Relaxed structures from a DFT study of these cases:
- a 2-atom Ti cluster on bare TiN(100)
- a single Ti adatom on bare TiN(100)
- a 3-atom Ti cluster on bare TiN(100)
- a 4-atom Ti cluster on bare TiN(100)
- a 5-atom Ti cluster on bare TiN(100)
- a 6-atom Ti cluster on bare TiN(100)

They can include metastable forms and reference structures, such as a clean host or a free molecule. Learned potentials proposed many of the starting structures, and made any amorphous part.

A slab (N52Ti57, net moment 3.6 μB), relaxed in r2SCAN+rVV10 with the first 52 atoms held:
109
Lattice="10.77 0 0 0 10.77 0 0 0 24.9" pbc="T T F"
N 0 0 2
Ti 2.071 0.414 2
N 4.142 0.828 2
Ti 6.214 1.243 2
N 8.285 1.657 2
Ti 10.356 2.071 2
N 1.657 2.485 2
Ti 3.728 2.9 2
N 5.799 3.314 2
Ti 7.87 3.728 2
N 9.942 4.142 2
Ti 1.243 4.556 2
N 3.314 4.971 2
Ti 5.385 5.385 2
N 7.456 5.799 2
Ti 9.527 6.214 2
N 0.828 6.628 2
Ti 2.9 7.042 2
N 4.971 7.456 2
Ti 7.042 7.87 2
N 9.113 8.285 2
Ti 0.414 8.699 2
N 2.485 9.113 2
Ti 4.556 9.527 2
N 6.628 9.942 2
Ti 8.699 10.356 2
Ti 0 0 4.112
N 2.071 0.414 4.112
Ti 4.142 0.828 4.112
N 6.214 1.243 4.112
Ti 8.285 1.657 4.112
N 10.356 2.071 4.112
Ti 1.657 2.485 4.112
N 3.728 2.9 4.112
Ti 5.799 3.314 4.112
N 7.87 3.728 4.112
Ti 9.942 4.142 4.112
N 1.243 4.556 4.112
Ti 3.314 4.971 4.112
N 5.385 5.385 4.112
Ti 7.456 5.799 4.112
N 9.527 6.214 4.112
Ti 0.828 6.628 4.112
N 2.9 7.042 4.112
Ti 4.971 7.456 4.112
N 7.042 7.87 4.112
Ti 9.113 8.285 4.112
N 0.414 8.699 4.112
Ti 2.485 9.113 4.112
N 4.556 9.527 4.112
Ti 6.628 9.942 4.112
N 8.699 10.356 4.112
N 10.767 0.004 6.229
Ti 2.087 0.422 6.214
Ti 6.198 1.238 6.215
N 8.286 1.657 6.232
Ti 10.367 2.083 6.209
Ti 7.866 3.724 6.215
N 3.315 4.971 6.196
N 7.458 5.796 6.25
Ti 9.539 6.208 6.214
N 4.975 7.454 6.24
Ti 7.029 7.87 6.21
N 9.11 8.285 6.229
Ti 0.421 8.693 6.207
N 2.481 9.118 6.242
Ti 8.689 10.358 6.202
N 4.143 0.823 6.253
N 1.654 2.488 6.254
Ti 3.73 2.89 6.293
N 5.804 3.311 6.259
N 9.944 4.143 6.253
Ti 1.263 4.565 6.311
Ti 5.368 5.381 6.307
N 0.825 6.63 6.255
Ti 2.898 7.051 6.288
Ti 4.552 9.518 6.316
N 6.628 9.939 6.252
Ti 8.302 1.647 8.226
Ti 7.514 5.812 8.249
Ti 9.102 8.295 8.224
Ti 10.733 10.768 8.221
N 2.023 0.415 8.348
Ti 4.161 0.811 8.311
N 6.253 1.242 8.349
Ti 1.588 2.423 8.327
N 3.74 2.868 8.347
Ti 5.89 3.28 8.335
Ti 9.898 4.124 8.256
Ti 3.322 4.97 8.261
Ti 0.733 6.665 8.321
N 2.882 7.07 8.312
Ti 5.052 7.463 8.329
Ti 2.393 9.177 8.304
Ti 6.703 9.954 8.279
N 10.341 2.062 8.382
N 7.893 3.718 8.394
N 1.24 4.564 8.444
N 5.403 5.386 8.444
N 9.513 6.218 8.397
N 7.08 7.865 8.356
N 0.383 8.716 8.373
N 4.562 9.527 8.398
N 8.701 10.356 8.386
Ti 3.707 2.899 10.287
Ti 2.934 7.08 10.257
Ti 4.475 9.389 10.336
Ti 1.813 4.64 10.39
Ti 4.847 5.321 10.421

A slab (N52Ti57, net moment 1.3 μB), relaxed in r2SCAN+rVV10 with the first 52 atoms held:
109
Lattice="10.77 0 0 0 10.77 0 0 0 24.9" pbc="T T F"
N 0 0 2
Ti 2.071 0.414 2
N 4.142 0.828 2
Ti 6.214 1.243 2
N 8.285 1.657 2
Ti 10.356 2.071 2
N 1.657 2.485 2
Ti 3.728 2.9 2
N 5.799 3.314 2
Ti 7.87 3.728 2
N 9.942 4.142 2
Ti 1.243 4.556 2
N 3.314 4.971 2
Ti 5.385 5.385 2
N 7.456 5.799 2
Ti 9.527 6.214 2
N 0.828 6.628 2
Ti 2.9 7.042 2
N 4.971 7.456 2
Ti 7.042 7.87 2
N 9.113 8.285 2
Ti 0.414 8.699 2
N 2.485 9.113 2
Ti 4.556 9.527 2
N 6.628 9.942 2
Ti 8.699 10.356 2
Ti 0 0 4.112
N 2.071 0.414 4.112
Ti 4.142 0.828 4.112
N 6.214 1.243 4.112
Ti 8.285 1.657 4.112
N 10.356 2.071 4.112
Ti 1.657 2.485 4.112
N 3.728 2.9 4.112
Ti 5.799 3.314 4.112
N 7.87 3.728 4.112
Ti 9.942 4.142 4.112
N 1.243 4.556 4.112
Ti 3.314 4.971 4.112
N 5.385 5.385 4.112
Ti 7.456 5.799 4.112
N 9.527 6.214 4.112
Ti 0.828 6.628 4.112
N 2.9 7.042 4.112
Ti 4.971 7.456 4.112
N 7.042 7.87 4.112
Ti 9.113 8.285 4.112
N 0.414 8.699 4.112
Ti 2.485 9.113 4.112
N 4.556 9.527 4.112
Ti 6.628 9.942 4.112
N 8.699 10.356 4.112
N 0.002 0.001 6.245
Ti 2.06 0.403 6.21
N 4.141 0.829 6.231
Ti 6.225 1.232 6.21
N 8.286 1.651 6.248
Ti 10.348 2.063 6.215
N 1.657 2.487 6.232
Ti 3.728 2.9 6.2
N 5.799 3.312 6.231
Ti 7.878 3.736 6.215
N 9.941 4.148 6.248
Ti 1.232 4.567 6.21
N 3.315 4.97 6.231
Ti 5.396 5.396 6.21
N 7.455 5.798 6.245
N 0.829 6.626 6.245
Ti 2.892 7.049 6.215
N 4.976 7.457 6.248
N 2.48 9.112 6.248
Ti 4.564 9.52 6.215
N 6.627 9.943 6.245
Ti 9.522 6.229 6.314
Ti 7.058 7.876 6.314
N 9.113 8.285 6.254
Ti 0.398 8.693 6.314
Ti 8.704 10.34 6.314
Ti 4.121 0.854 8.224
Ti 1.683 2.507 8.224
Ti 5.774 3.292 8.224
Ti 3.336 4.945 8.224
Ti 0.071 0.103 8.317
Ti 8.26 1.72 8.283
Ti 9.966 4.08 8.283
Ti 7.385 5.696 8.317
Ti 0.932 6.556 8.317
Ti 4.908 7.431 8.283
Ti 2.548 9.138 8.283
Ti 6.524 10.013 8.317
N 2.088 0.441 8.371
N 6.187 1.26 8.371
N 10.376 2.086 8.389
N 3.728 2.9 8.373
N 7.851 3.713 8.389
N 1.27 4.54 8.371
N 5.368 5.358 8.371
N 9.53 6.197 8.367
N 2.915 7.022 8.389
N 7.025 7.867 8.367
Ti 9.113 8.284 8.41
N 0.431 8.702 8.367
N 4.541 9.547 8.389
N 8.696 10.373 8.367
Ti 9.532 6.16 10.304
Ti 6.988 7.866 10.304
Ti 0.468 8.703 10.304
Ti 8.694 10.409 10.304
Ti 9.113 8.284 11.374

A slab (N52Ti57, net moment 2.8 μB), relaxed in RPBE with the first 52 atoms held:
109
Lattice="10.77 0 0 0 10.77 0 0 0 24.9" pbc="T T F"
N 0 0 2
Ti 2.071 0.414 2
N 4.142 0.828 2
Ti 6.214 1.243 2
N 8.285 1.657 2
Ti 10.356 2.071 2
N 1.657 2.485 2
Ti 3.728 2.9 2
N 5.799 3.314 2
Ti 7.87 3.728 2
N 9.942 4.142 2
Ti 1.243 4.556 2
N 3.314 4.971 2
Ti 5.385 5.385 2
N 7.456 5.799 2
Ti 9.527 6.214 2
N 0.828 6.628 2
Ti 2.9 7.042 2
N 4.971 7.456 2
Ti 7.042 7.87 2
N 9.113 8.285 2
Ti 0.414 8.699 2
N 2.485 9.113 2
Ti 4.556 9.527 2
N 6.628 9.942 2
Ti 8.699 10.356 2
Ti 0 0 4.112
N 2.071 0.414 4.112
Ti 4.142 0.828 4.112
N 6.214 1.243 4.112
Ti 8.285 1.657 4.112
N 10.356 2.071 4.112
Ti 1.657 2.485 4.112
N 3.728 2.9 4.112
Ti 5.799 3.314 4.112
N 7.87 3.728 4.112
Ti 9.942 4.142 4.112
N 1.243 4.556 4.112
Ti 3.314 4.971 4.112
N 5.385 5.385 4.112
Ti 7.456 5.799 4.112
N 9.527 6.214 4.112
Ti 0.828 6.628 4.112
N 2.9 7.042 4.112
Ti 4.971 7.456 4.112
N 7.042 7.87 4.112
Ti 9.113 8.285 4.112
N 0.414 8.699 4.112
Ti 2.485 9.113 4.112
N 4.556 9.527 4.112
Ti 6.628 9.942 4.112
N 8.699 10.356 4.112
Ti 10.354 2.062 6.242
Ti 1.248 4.564 6.248
N 4.971 7.457 6.244
N 0.004 -0.001 6.291
Ti 2.074 0.402 6.254
N 4.145 0.829 6.289
Ti 6.216 1.239 6.261
N 8.285 1.659 6.266
N 1.657 2.483 6.265
Ti 3.734 2.91 6.262
N 5.798 3.318 6.293
Ti 7.858 3.738 6.253
N 9.937 4.138 6.264
N 3.313 4.968 6.298
N 7.453 5.796 6.296
Ti 9.519 6.228 6.26
N 0.824 6.623 6.282
Ti 2.889 7.042 6.343
Ti 7.053 7.872 6.345
N 9.118 8.286 6.293
N 2.489 9.117 6.283
N 6.63 9.947 6.302
Ti 8.702 10.343 6.259
Ti 5.376 5.406 6.369
Ti 0.423 8.693 6.38
Ti 4.561 9.51 6.362
Ti 10.758 0.076 8.342
Ti 4.13 0.888 8.317
Ti 8.294 1.674 8.289
Ti 1.646 2.476 8.287
Ti 5.815 3.272 8.322
Ti 9.94 4.103 8.284
Ti 4.979 7.464 8.34
Ti 3.276 4.878 8.391
Ti 7.516 5.734 8.399
N 9.527 6.164 8.436
Ti 0.759 6.53 8.374
N 2.87 7.026 8.393
N 7.08 7.883 8.42
Ti 9.135 8.313 8.381
Ti 2.486 9.195 8.4
Ti 6.663 10.027 8.406
N 8.703 10.4 8.438
N 2.075 0.452 8.45
N 6.223 1.266 8.486
N 10.354 2.074 8.474
N 3.723 2.885 8.491
N 7.878 3.713 8.475
N 1.223 4.521 8.457
N 0.422 8.703 8.484
N 5.377 5.381 8.551
N 4.556 9.548 8.563
Ti 2.821 7.068 10.357
Ti 7.106 7.86 10.381
Ti 0.585 8.609 10.432
Ti 5.293 5.994 10.519
Ti 4.643 8.946 10.556

A slab (N52Ti57, net moment 1.8 μB), relaxed in PBEsol with the first 52 atoms held:
109
Lattice="10.77 0 0 0 10.77 0 0 0 24.9" pbc="T T F"
N 0 0 2
Ti 2.071 0.414 2
N 4.142 0.828 2
Ti 6.214 1.243 2
N 8.285 1.657 2
Ti 10.356 2.071 2
N 1.657 2.485 2
Ti 3.728 2.9 2
N 5.799 3.314 2
Ti 7.87 3.728 2
N 9.942 4.142 2
Ti 1.243 4.556 2
N 3.314 4.971 2
Ti 5.385 5.385 2
N 7.456 5.799 2
Ti 9.527 6.214 2
N 0.828 6.628 2
Ti 2.9 7.042 2
N 4.971 7.456 2
Ti 7.042 7.87 2
N 9.113 8.285 2
Ti 0.414 8.699 2
N 2.485 9.113 2
Ti 4.556 9.527 2
N 6.628 9.942 2
Ti 8.699 10.356 2
Ti 0 0 4.112
N 2.071 0.414 4.112
Ti 4.142 0.828 4.112
N 6.214 1.243 4.112
Ti 8.285 1.657 4.112
N 10.356 2.071 4.112
Ti 1.657 2.485 4.112
N 3.728 2.9 4.112
Ti 5.799 3.314 4.112
N 7.87 3.728 4.112
Ti 9.942 4.142 4.112
N 1.243 4.556 4.112
Ti 3.314 4.971 4.112
N 5.385 5.385 4.112
Ti 7.456 5.799 4.112
N 9.527 6.214 4.112
Ti 0.828 6.628 4.112
N 2.9 7.042 4.112
Ti 4.971 7.456 4.112
N 7.042 7.87 4.112
Ti 9.113 8.285 4.112
N 0.414 8.699 4.112
Ti 2.485 9.113 4.112
N 4.556 9.527 4.112
Ti 6.628 9.942 4.112
N 8.699 10.356 4.112
N 0.004 0.001 6.23
Ti 2.071 0.402 6.194
N 4.145 0.831 6.229
Ti 6.217 1.241 6.196
N 8.286 1.659 6.211
Ti 10.354 2.062 6.183
N 1.656 2.483 6.209
Ti 3.733 2.91 6.196
N 5.798 3.318 6.233
Ti 7.859 3.738 6.192
N 9.936 4.138 6.21
Ti 1.246 4.564 6.187
N 3.311 4.965 6.234
N 7.455 5.794 6.234
Ti 9.519 6.228 6.199
N 0.823 6.62 6.221
N 4.971 7.457 6.172
N 9.118 8.287 6.237
N 2.489 9.119 6.211
N 6.633 9.95 6.238
Ti 8.703 10.344 6.199
Ti 5.377 5.407 6.289
Ti 2.889 7.043 6.257
Ti 7.051 7.871 6.261
Ti 0.425 8.691 6.294
Ti 4.563 9.511 6.28
Ti 10.754 0.075 8.232
Ti 4.128 0.89 8.211
Ti 8.293 1.673 8.19
Ti 1.646 2.474 8.187
Ti 5.816 3.272 8.217
Ti 9.94 4.106 8.186
Ti 4.975 7.466 8.21
N 2.077 0.453 8.34
N 1.224 4.523 8.34
Ti 3.274 4.878 8.268
Ti 7.517 5.737 8.281
N 9.528 6.164 8.329
Ti 0.76 6.53 8.263
N 2.873 7.026 8.271
N 7.075 7.883 8.303
Ti 9.132 8.311 8.264
Ti 2.494 9.196 8.266
Ti 6.663 10.027 8.284
N 8.703 10.396 8.334
N 6.222 1.266 8.364
N 10.354 2.073 8.354
N 3.723 2.887 8.368
N 7.877 3.714 8.356
N 5.372 5.388 8.422
N 0.43 8.7 8.368
N 4.557 9.545 8.427
Ti 2.839 7.096 10.19
Ti 7.044 7.853 10.219
Ti 5.288 6.002 10.333
Ti 0.686 8.628 10.262
Ti 4.638 8.94 10.367

A slab (N52Ti57), relaxed in RPBE with the first 52 atoms held:
109
Lattice="10.77 0 0 0 10.77 0 0 0 24.9" pbc="T T F"
N 0 0 2
Ti 2.071 0.414 2
N 4.142 0.828 2
Ti 6.214 1.243 2
N 8.285 1.657 2
Ti 10.356 2.071 2
N 1.657 2.485 2
Ti 3.728 2.9 2
N 5.799 3.314 2
Ti 7.87 3.728 2
N 9.942 4.142 2
Ti 1.243 4.556 2
N 3.314 4.971 2
Ti 5.385 5.385 2
N 7.456 5.799 2
Ti 9.527 6.214 2
N 0.828 6.628 2
Ti 2.9 7.042 2
N 4.971 7.456 2
Ti 7.042 7.87 2
N 9.113 8.285 2
Ti 0.414 8.699 2
N 2.485 9.113 2
Ti 4.556 9.527 2
N 6.628 9.942 2
Ti 8.699 10.356 2
Ti 0 0 4.112
N 2.071 0.414 4.112
Ti 4.142 0.828 4.112
N 6.214 1.243 4.112
Ti 8.285 1.657 4.112
N 10.356 2.071 4.112
Ti 1.657 2.485 4.112
N 3.728 2.9 4.112
Ti 5.799 3.314 4.112
N 7.87 3.728 4.112
Ti 9.942 4.142 4.112
N 1.243 4.556 4.112
Ti 3.314 4.971 4.112
N 5.385 5.385 4.112
Ti 7.456 5.799 4.112
N 9.527 6.214 4.112
Ti 0.828 6.628 4.112
N 2.9 7.042 4.112
Ti 4.971 7.456 4.112
N 7.042 7.87 4.112
Ti 9.113 8.285 4.112
N 0.414 8.699 4.112
Ti 2.485 9.113 4.112
N 4.556 9.527 4.112
Ti 6.628 9.942 4.112
N 8.699 10.356 4.112
Ti 3.728 2.9 6.244
N 0.001 0 6.289
Ti 2.059 0.407 6.254
N 4.139 0.83 6.266
Ti 6.221 1.231 6.254
N 8.286 1.652 6.287
Ti 10.353 2.063 6.26
N 1.658 2.488 6.266
N 5.798 3.311 6.266
Ti 7.873 3.736 6.26
N 9.941 4.147 6.287
Ti 1.236 4.568 6.254
N 3.317 4.97 6.266
Ti 5.397 5.392 6.254
N 7.455 5.8 6.289
N 0.828 6.627 6.289
Ti 2.892 7.044 6.26
N 4.976 7.457 6.287
N 9.113 8.285 6.302
N 2.481 9.112 6.287
Ti 4.564 9.525 6.26
N 6.628 9.942 6.289
Ti 9.522 6.229 6.374
Ti 7.057 7.875 6.374
Ti 0.399 8.694 6.375
Ti 8.704 10.341 6.375
Ti 4.123 0.853 8.288
Ti 8.261 1.72 8.335
Ti 1.682 2.504 8.289
Ti 5.774 3.295 8.289
Ti 9.966 4.079 8.335
Ti 3.333 4.946 8.289
Ti 4.908 7.432 8.335
Ti 2.549 9.137 8.335
Ti 0.072 0.101 8.392
Ti 7.384 5.698 8.392
Ti 0.929 6.556 8.392
Ti 6.527 10.013 8.392
N 2.09 0.44 8.465
N 6.188 1.262 8.464
N 10.373 2.087 8.484
N 3.728 2.9 8.459
N 7.853 3.713 8.484
N 1.268 4.537 8.465
N 5.366 5.36 8.465
N 9.53 6.196 8.461
N 2.915 7.025 8.484
N 7.024 7.868 8.461
Ti 9.113 8.284 8.496
N 0.432 8.702 8.461
N 4.541 9.544 8.484
N 8.696 10.373 8.461
Ti 9.535 6.146 10.426
Ti 6.974 7.863 10.426
Ti 0.482 8.707 10.426
Ti 8.691 10.424 10.426
Ti 9.113 8.284 11.471

A slab (N52Ti57), relaxed in PBEsol with the first 52 atoms held:
109
Lattice="10.77 0 0 0 10.77 0 0 0 24.9" pbc="T T F"
N 0 0 2
Ti 2.071 0.414 2
N 4.142 0.828 2
Ti 6.214 1.243 2
N 8.285 1.657 2
Ti 10.356 2.071 2
N 1.657 2.485 2
Ti 3.728 2.9 2
N 5.799 3.314 2
Ti 7.87 3.728 2
N 9.942 4.142 2
Ti 1.243 4.556 2
N 3.314 4.971 2
Ti 5.385 5.385 2
N 7.456 5.799 2
Ti 9.527 6.214 2
N 0.828 6.628 2
Ti 2.9 7.042 2
N 4.971 7.456 2
Ti 7.042 7.87 2
N 9.113 8.285 2
Ti 0.414 8.699 2
N 2.485 9.113 2
Ti 4.556 9.527 2
N 6.628 9.942 2
Ti 8.699 10.356 2
Ti 0 0 4.112
N 2.071 0.414 4.112
Ti 4.142 0.828 4.112
N 6.214 1.243 4.112
Ti 8.285 1.657 4.112
N 10.356 2.071 4.112
Ti 1.657 2.485 4.112
N 3.728 2.9 4.112
Ti 5.799 3.314 4.112
N 7.87 3.728 4.112
Ti 9.942 4.142 4.112
N 1.243 4.556 4.112
Ti 3.314 4.971 4.112
N 5.385 5.385 4.112
Ti 7.456 5.799 4.112
N 9.527 6.214 4.112
Ti 0.828 6.628 4.112
N 2.9 7.042 4.112
Ti 4.971 7.456 4.112
N 7.042 7.87 4.112
Ti 9.113 8.285 4.112
N 0.414 8.699 4.112
Ti 2.485 9.113 4.112
N 4.556 9.527 4.112
Ti 6.628 9.942 4.112
N 8.699 10.356 4.112
N 0.003 0.003 6.226
Ti 2.06 0.407 6.193
N 4.139 0.83 6.211
Ti 6.221 1.231 6.193
N 8.285 1.654 6.226
Ti 10.354 2.063 6.197
N 1.659 2.488 6.211
Ti 3.728 2.9 6.184
N 5.798 3.311 6.211
Ti 7.873 3.736 6.196
N 9.941 4.145 6.226
Ti 1.236 4.568 6.193
N 3.317 4.969 6.211
Ti 5.396 5.392 6.193
N 7.453 5.797 6.226
N 0.831 6.625 6.226
Ti 2.891 7.044 6.196
N 4.973 7.457 6.226
N 9.113 8.285 6.229
N 2.483 9.113 6.226
Ti 4.565 9.525 6.196
N 6.625 9.945 6.226
Ti 9.522 6.23 6.285
Ti 7.058 7.876 6.285
Ti 0.398 8.693 6.285
Ti 8.704 10.339 6.285
Ti 4.122 0.851 8.189
Ti 8.261 1.72 8.224
Ti 1.68 2.506 8.189
Ti 5.776 3.294 8.189
Ti 9.965 4.079 8.224
Ti 3.334 4.948 8.189
Ti 4.908 7.433 8.224
Ti 2.549 9.136 8.224
Ti 0.072 0.104 8.272
N 2.088 0.439 8.349
N 6.189 1.26 8.349
N 3.728 2.9 8.341
N 1.267 4.539 8.349
N 5.368 5.36 8.349
Ti 7.384 5.695 8.272
N 9.53 6.201 8.338
Ti 0.933 6.556 8.272
N 7.029 7.868 8.338
Ti 9.113 8.285 8.349
N 0.427 8.702 8.338
Ti 6.524 10.013 8.272
N 8.696 10.369 8.338
N 10.373 2.087 8.365
N 7.854 3.712 8.365
N 2.915 7.025 8.365
N 4.541 9.544 8.365
Ti 9.53 6.178 10.261
Ti 7.006 7.868 10.261
Ti 0.449 8.702 10.261
Ti 8.696 10.391 10.261
Ti 9.113 8.285 11.235

A slab (N52Ti58, net moment 7.3 μB), relaxed in r2SCAN+rVV10 with the first 52 atoms held:
110
Lattice="10.77 0 0 0 10.77 0 0 0 24.9" pbc="T T F"
N 0 0 2
Ti 2.071 0.414 2
N 4.142 0.828 2
Ti 6.214 1.243 2
N 8.285 1.657 2
Ti 10.356 2.071 2
N 1.657 2.485 2
Ti 3.728 2.9 2
N 5.799 3.314 2
Ti 7.87 3.728 2
N 9.942 4.142 2
Ti 1.243 4.556 2
N 3.314 4.971 2
Ti 5.385 5.385 2
N 7.456 5.799 2
Ti 9.527 6.214 2
N 0.828 6.628 2
Ti 2.9 7.042 2
N 4.971 7.456 2
Ti 7.042 7.87 2
N 9.113 8.285 2
Ti 0.414 8.699 2
N 2.485 9.113 2
Ti 4.556 9.527 2
N 6.628 9.942 2
Ti 8.699 10.356 2
Ti 0 0 4.112
N 2.071 0.414 4.112
Ti 4.142 0.828 4.112
N 6.214 1.243 4.112
Ti 8.285 1.657 4.112
N 10.356 2.071 4.112
Ti 1.657 2.485 4.112
N 3.728 2.9 4.112
Ti 5.799 3.314 4.112
N 7.87 3.728 4.112
Ti 9.942 4.142 4.112
N 1.243 4.556 4.112
Ti 3.314 4.971 4.112
N 5.385 5.385 4.112
Ti 7.456 5.799 4.112
N 9.527 6.214 4.112
Ti 0.828 6.628 4.112
N 2.9 7.042 4.112
Ti 4.971 7.456 4.112
N 7.042 7.87 4.112
Ti 9.113 8.285 4.112
N 0.414 8.699 4.112
Ti 2.485 9.113 4.112
N 4.556 9.527 4.112
Ti 6.628 9.942 4.112
N 8.699 10.356 4.112
Ti 2.076 0.402 6.213
N 4.144 0.825 6.247
Ti 6.208 1.232 6.207
N 8.286 1.657 6.242
Ti 10.362 2.065 6.208
N 1.659 2.486 6.229
Ti 3.726 2.89 6.2
N 5.798 3.313 6.227
Ti 7.875 3.74 6.204
N 9.942 4.145 6.246
Ti 1.234 4.566 6.207
N 3.312 4.969 6.228
Ti 5.389 5.392 6.204
N 7.455 5.798 6.247
Ti 2.893 7.056 6.212
N 4.965 7.452 6.239
N 9.116 8.285 6.199
N 6.63 9.942 6.226
N 0.003 0.002 6.255
Ti 9.524 6.228 6.292
N 0.827 6.628 6.252
Ti 7.033 7.866 6.286
Ti 0.422 8.702 6.299
N 2.488 9.114 6.254
Ti 4.566 9.524 6.308
Ti 8.704 10.342 6.286
Ti 8.271 1.712 8.234
Ti 1.665 2.505 8.222
Ti 5.79 3.3 8.218
Ti 9.96 4.099 8.243
Ti 3.318 4.936 8.219
Ti 0.036 0.091 8.326
N 2.072 0.455 8.348
Ti 4.121 0.902 8.278
N 6.218 1.284 8.348
Ti 7.416 5.699 8.305
Ti 0.901 6.561 8.32
N 2.9 6.998 8.349
Ti 4.904 7.368 8.301
N 7.015 7.843 8.312
Ti 9.116 8.29 8.259
Ti 2.5 9.134 8.305
Ti 6.619 10.024 8.303
N 10.365 2.093 8.38
N 3.726 2.903 8.377
N 7.865 3.711 8.379
N 1.252 4.541 8.374
N 5.368 5.354 8.368
N 9.525 6.201 8.406
N 0.452 8.71 8.368
N 4.559 9.53 8.41
N 8.693 10.378 8.408
Ti 6.956 7.868 10.274
Ti 0.383 8.692 10.345
Ti 4.884 9.511 10.34
Ti 9.443 6.729 10.384
Ti 8.753 9.861 10.408
Ti 8.89 8.265 12.473

A slab (N52Ti58, net moment 9 μB), relaxed in r2SCAN+rVV10 with the first 52 atoms held:
110
Lattice="10.77 0 0 0 10.77 0 0 0 24.9" pbc="T T F"
N 0 0 2
Ti 2.071 0.414 2
N 4.142 0.828 2
Ti 6.214 1.243 2
N 8.285 1.657 2
Ti 10.356 2.071 2
N 1.657 2.485 2
Ti 3.728 2.9 2
N 5.799 3.314 2
Ti 7.87 3.728 2
N 9.942 4.142 2
Ti 1.243 4.556 2
N 3.314 4.971 2
Ti 5.385 5.385 2
N 7.456 5.799 2
Ti 9.527 6.214 2
N 0.828 6.628 2
Ti 2.9 7.042 2
N 4.971 7.456 2
Ti 7.042 7.87 2
N 9.113 8.285 2
Ti 0.414 8.699 2
N 2.485 9.113 2
Ti 4.556 9.527 2
N 6.628 9.942 2
Ti 8.699 10.356 2
Ti 0 0 4.112
N 2.071 0.414 4.112
Ti 4.142 0.828 4.112
N 6.214 1.243 4.112
Ti 8.285 1.657 4.112
N 10.356 2.071 4.112
Ti 1.657 2.485 4.112
N 3.728 2.9 4.112
Ti 5.799 3.314 4.112
N 7.87 3.728 4.112
Ti 9.942 4.142 4.112
N 1.243 4.556 4.112
Ti 3.314 4.971 4.112
N 5.385 5.385 4.112
Ti 7.456 5.799 4.112
N 9.527 6.214 4.112
Ti 0.828 6.628 4.112
N 2.9 7.042 4.112
Ti 4.971 7.456 4.112
N 7.042 7.87 4.112
Ti 9.113 8.285 4.112
N 0.414 8.699 4.112
Ti 2.485 9.113 4.112
N 4.556 9.527 4.112
Ti 6.628 9.942 4.112
N 8.699 10.356 4.112
Ti 2.065 0.417 6.2
N 4.143 0.831 6.229
Ti 6.226 1.229 6.203
Ti 10.356 2.071 6.212
Ti 3.716 2.913 6.203
N 5.798 3.311 6.229
Ti 7.876 3.726 6.2
Ti 5.379 5.401 6.207
N 0.829 6.629 6.211
N 9.113 8.284 6.211
Ti 4.562 9.511 6.207
N 0.002 0.004 6.254
N 8.285 1.653 6.253
N 1.656 2.489 6.252
N 9.94 4.138 6.254
Ti 1.241 4.562 6.304
N 3.314 4.971 6.251
N 7.451 5.794 6.253
Ti 9.524 6.211 6.288
Ti 2.9 7.041 6.311
N 4.971 7.456 6.254
Ti 7.042 7.872 6.311
Ti 0.416 8.7 6.287
N 2.491 9.118 6.253
N 6.628 9.941 6.251
Ti 8.702 10.35 6.304
Ti 4.143 0.86 8.22
Ti 5.799 3.283 8.22
Ti 0.051 0.069 8.323
Ti 8.261 1.69 8.295
Ti 1.678 2.454 8.295
Ti 9.893 4.07 8.323
Ti 3.394 4.905 8.325
Ti 7.412 5.703 8.319
N 9.516 6.197 8.336
Ti 0.835 6.631 8.279
Ti 4.971 7.456 8.311
Ti 9.107 8.285 8.281
N 0.426 8.714 8.337
Ti 2.529 9.209 8.318
Ti 6.546 10.007 8.323
N 2.088 0.441 8.388
N 6.189 1.253 8.363
N 10.357 2.072 8.37
N 3.752 2.889 8.363
N 7.853 3.701 8.387
N 1.244 4.548 8.37
N 5.393 5.348 8.359
N 2.914 7.051 8.383
N 7.029 7.862 8.384
N 4.549 9.564 8.359
N 8.698 10.365 8.366
Ti 1.23 4.754 10.314
Ti 9.599 6.349 10.313
Ti 2.746 7.003 10.326
Ti 7.212 7.91 10.328
Ti 0.332 8.553 10.319
Ti 8.717 10.181 10.309
